Relaxed structures from a DFT study of CH3CHCH adsorbed on Co/Si-terminated CoSi(100)

They can include metastable forms and reference structures, such as a clean host or a free molecule. Learned potentials proposed many of the starting structures, and made any amorphous part.

A slab (C3Co48H5Si48), relaxed in rev-vdW-DF2 with the first 48 atoms held:
104
Lattice="12.4992 0 0 -3.1248 9.3744 0 0 0 25" pbc="T T F"
Co 0 2.219 6
Co 6.25 2.219 6
Co 3.125 5.344 6
Co 9.374 5.344 6
Co 0 8.469 6
Co 6.25 8.469 6
Si 0.983 0 6.055
Si 7.232 0 6.055
Si 4.107 3.125 6.055
Si 10.357 3.125 6.055
Si 0.983 6.25 6.055
Si 7.232 6.25 6.055
Si 4.687 0.58 6.874
Si 10.937 0.58 6.874
Co 2.468 1.562 6.929
Co 8.718 1.562 6.929
Si 1.562 3.704 6.874
Si 7.812 3.704 6.874
Co -0.657 4.687 6.929
Co 5.593 4.687 6.929
Si -1.562 6.829 6.874
Si 4.687 6.829 6.874
Co 2.468 7.812 6.929
Co 8.718 7.812 6.929
Co 4.687 2.468 8.21
Co 10.937 2.468 8.21
Co 1.562 5.593 8.21
Co 7.812 5.593 8.21
Co -1.562 8.718 8.21
Co 4.687 8.718 8.21
Si 0.58 1.562 8.264
Si 6.829 1.562 8.264
Si 3.704 4.687 8.264
Si 9.954 4.687 8.264
Si 0.58 7.812 8.264
Si 6.829 7.812 8.264
Co 5.344 0 9.139
Co 11.594 0 9.139
Si 3.125 0.983 9.084
Si 9.374 0.983 9.084
Co 2.219 3.125 9.139
Co 8.469 3.125 9.139
Si 0 4.107 9.084
Si 6.25 4.107 9.084
Co -0.906 6.25 9.139
Co 5.344 6.25 9.139
Si 3.125 7.232 9.084
Si 9.374 7.232 9.084
Co 0.01 2.217 10.42
Co 6.265 2.216 10.417
Co 3.138 5.343 10.422
Co 9.385 5.34 10.427
Co 0.016 8.482 10.431
Co 6.263 8.466 10.425
Si 0.989 0.005 10.497
Si 4.101 3.118 10.497
Si 10.357 3.125 10.493
Si 0.985 6.248 10.487
Si 7.232 6.247 10.495
Si 4.11 9.372 10.492
Si 4.706 0.56 11.304
Si 10.943 0.573 11.299
Co 8.736 1.535 11.311
Si 1.576 3.699 11.313
Si 7.816 3.691 11.304
Co -0.645 4.67 11.307
Co 5.605 4.653 11.311
Si -1.557 6.821 11.302
Si 4.699 6.814 11.302
Co 2.488 7.778 11.312
Co 8.735 7.787 11.307
Co 2.484 1.543 11.38
Co 4.722 2.454 12.59
Co 10.986 2.497 12.613
Co 1.603 5.624 12.601
Co 7.855 5.609 12.612
Co -1.507 8.724 12.604
Co 4.744 8.734 12.605
Si 6.855 1.547 12.842
Si 0.601 1.55 12.797
Si 3.72 4.66 12.849
Si 9.981 4.672 12.843
Si 6.866 7.792 12.847
Si 0.609 7.803 12.854
Co 8.461 3.069 13.408
Co -0.917 6.202 13.418
Co 5.341 6.188 13.403
Co 2.254 9.301 13.397
Co 8.467 9.328 13.398
Si 9.48 0.945 13.468
Co 2.18 3.103 13.498
Si 0.084 4.096 13.465
Si 6.332 4.055 13.468
Si 3.236 7.175 13.465
Si 9.468 7.205 13.467
Si 3.262 0.887 13.606
C 2.423 1.742 15.051
H 3.902 3.262 15.4
H 1.497 1.321 15.467
C 2.845 2.995 15.522
H 2.184 4.841 16.429
H 1.052 3.477 16.632
C 2.116 3.755 16.595
H 2.563 3.548 17.584

A slab (C3Co48H5Si48), relaxed in rev-vdW-DF2 with the first 48 atoms held:
104
Lattice="12.4992 0 0 -3.1248 9.3744 0 0 0 25" pbc="T T F"
Co 0 2.219 6
Co 6.25 2.219 6
Co 3.125 5.344 6
Co 9.374 5.344 6
Co 0 8.469 6
Co 6.25 8.469 6
Si 0.983 0 6.055
Si 7.232 0 6.055
Si 4.107 3.125 6.055
Si 10.357 3.125 6.055
Si 0.983 6.25 6.055
Si 7.232 6.25 6.055
Si 4.687 0.58 6.874
Si 10.937 0.58 6.874
Co 2.468 1.562 6.929
Co 8.718 1.562 6.929
Si 1.562 3.704 6.874
Si 7.812 3.704 6.874
Co -0.657 4.687 6.929
Co 5.593 4.687 6.929
Si -1.562 6.829 6.874
Si 4.687 6.829 6.874
Co 2.468 7.812 6.929
Co 8.718 7.812 6.929
Co 4.687 2.468 8.21
Co 10.937 2.468 8.21
Co 1.562 5.593 8.21
Co 7.812 5.593 8.21
Co -1.562 8.718 8.21
Co 4.687 8.718 8.21
Si 0.58 1.562 8.264
Si 6.829 1.562 8.264
Si 3.704 4.687 8.264
Si 9.954 4.687 8.264
Si 0.58 7.812 8.264
Si 6.829 7.812 8.264
Co 5.344 0 9.139
Co 11.594 0 9.139
Si 3.125 0.983 9.084
Si 9.374 0.983 9.084
Co 2.219 3.125 9.139
Co 8.469 3.125 9.139
Si 0 4.107 9.084
Si 6.25 4.107 9.084
Co -0.906 6.25 9.139
Co 5.344 6.25 9.139
Si 3.125 7.232 9.084
Si 9.374 7.232 9.084
Co 0.01 2.216 10.424
Co 6.263 2.226 10.423
Co 3.137 5.347 10.414
Co 9.39 5.342 10.425
Co 0.014 8.466 10.428
Co 6.262 8.463 10.425
Si 4.11 3.128 10.491
Si 10.36 3.123 10.494
Si 0.984 6.252 10.499
Si 7.233 6.252 10.487
Si -2.142 9.372 10.493
Si 4.107 9.368 10.482
Si 4.691 0.577 11.296
Si 10.942 0.567 11.301
Co 2.48 1.541 11.305
Co 8.733 1.534 11.3
Si 1.564 3.699 11.298
Si 7.826 3.691 11.303
Co -0.635 4.663 11.311
Co 5.611 4.673 11.335
Si -1.556 6.82 11.306
Si 4.691 6.801 11.348
Co 2.479 7.785 11.332
Co 8.735 7.785 11.307
Co 4.739 2.492 12.606
Co 10.982 2.483 12.612
Co 1.624 5.622 12.613
Co 7.862 5.607 12.597
Co -1.518 8.74 12.611
Co 4.704 8.719 12.576
Si 0.606 1.543 12.85
Si 6.872 1.542 12.849
Si 3.733 4.665 12.799
Si 9.99 4.67 12.84
Si 6.846 7.767 12.835
Si 0.606 7.802 12.86
Co 2.211 3.078 13.398
Co 8.483 3.061 13.399
Co -0.913 6.198 13.412
Co 8.451 9.316 13.403
Co 2.198 9.366 13.396
Si 9.456 0.915 13.458
Si 3.211 0.96 13.46
Si 6.38 4.038 13.492
Si 0.104 4.077 13.468
Co 5.406 6.104 13.516
Si 9.465 7.197 13.473
Si 3.139 7.265 13.607
C 4.052 6.435 15.023
H 5.563 7.934 15.336
H 3.611 5.538 15.477
C 5.31 6.876 15.474
H 7.153 6.259 16.417
H 5.797 5.122 16.649
C 6.066 6.186 16.576
H 5.846 6.667 17.546

A slab (C3Co48H5Si48), relaxed in rev-vdW-DF2 with the first 48 atoms held:
104
Lattice="12.4992 0 0 -3.1248 9.3744 0 0 0 25" pbc="T T F"
Co 0 2.219 6
Co 6.25 2.219 6
Co 3.125 5.344 6
Co 9.374 5.344 6
Co 0 8.469 6
Co 6.25 8.469 6
Si 0.983 0 6.055
Si 7.232 0 6.055
Si 4.107 3.125 6.055
Si 10.357 3.125 6.055
Si 0.983 6.25 6.055
Si 7.232 6.25 6.055
Si 4.687 0.58 6.874
Si 10.937 0.58 6.874
Co 2.468 1.562 6.929
Co 8.718 1.562 6.929
Si 1.562 3.704 6.874
Si 7.812 3.704 6.874
Co -0.657 4.687 6.929
Co 5.593 4.687 6.929
Si -1.562 6.829 6.874
Si 4.687 6.829 6.874
Co 2.468 7.812 6.929
Co 8.718 7.812 6.929
Co 4.687 2.468 8.21
Co 10.937 2.468 8.21
Co 1.562 5.593 8.21
Co 7.812 5.593 8.21
Co -1.562 8.718 8.21
Co 4.687 8.718 8.21
Si 0.58 1.562 8.264
Si 6.829 1.562 8.264
Si 3.704 4.687 8.264
Si 9.954 4.687 8.264
Si 0.58 7.812 8.264
Si 6.829 7.812 8.264
Co 5.344 0 9.139
Co 11.594 0 9.139
Si 3.125 0.983 9.084
Si 9.374 0.983 9.084
Co 2.219 3.125 9.139
Co 8.469 3.125 9.139
Si 0 4.107 9.084
Si 6.25 4.107 9.084
Co -0.906 6.25 9.139
Co 5.344 6.25 9.139
Si 3.125 7.232 9.084
Si 9.374 7.232 9.084
Co 0.012 2.218 10.42
Co 6.264 2.215 10.419
Co 3.137 5.339 10.423
Co 9.385 5.341 10.427
Co 0.018 8.484 10.431
Co 6.261 8.466 10.424
Si 0.99 0.007 10.494
Si 4.1 3.116 10.499
Si 10.358 3.125 10.493
Si 0.985 6.248 10.488
Si 7.232 6.248 10.493
Si 4.109 9.373 10.493
Si 4.706 0.561 11.308
Si 10.94 0.573 11.296
Co 8.737 1.535 11.31
Si 1.577 3.699 11.319
Si 7.819 3.692 11.301
Co -0.645 4.671 11.306
Co 5.606 4.652 11.308
Si -1.558 6.821 11.301
Si 4.697 6.812 11.301
Co 2.487 7.777 11.312
Co 8.733 7.788 11.305
Co 2.486 1.547 11.387
Co 4.719 2.456 12.598
Co 10.988 2.499 12.615
Co 1.603 5.619 12.606
Co 7.859 5.613 12.609
Co -1.506 8.722 12.596
Co 4.743 8.733 12.605
Si 0.598 1.549 12.781
Si 6.856 1.546 12.841
Si 9.982 4.675 12.842
Si 6.865 7.792 12.848
Si 3.716 4.645 12.851
Si 0.61 7.807 12.857
Co 8.463 3.071 13.406
Co -0.918 6.207 13.419
Co 5.34 6.184 13.397
Co 2.256 9.301 13.402
Co 8.465 9.33 13.394
Si 9.479 0.946 13.468
Co 2.16 3.092 13.529
Si 0.076 4.102 13.467
Si 6.342 4.059 13.452
Si 3.237 7.172 13.461
Si 9.468 7.21 13.466
Si 3.274 0.895 13.627
C 2.296 1.673 15.031
H 1.339 1.19 15.275
C 2.547 2.929 15.626
H 4.715 2.906 15.57
H 4.02 4.51 15.931
C 3.893 3.425 16.08
H 1.717 3.336 16.22
H 3.99 3.235 17.165
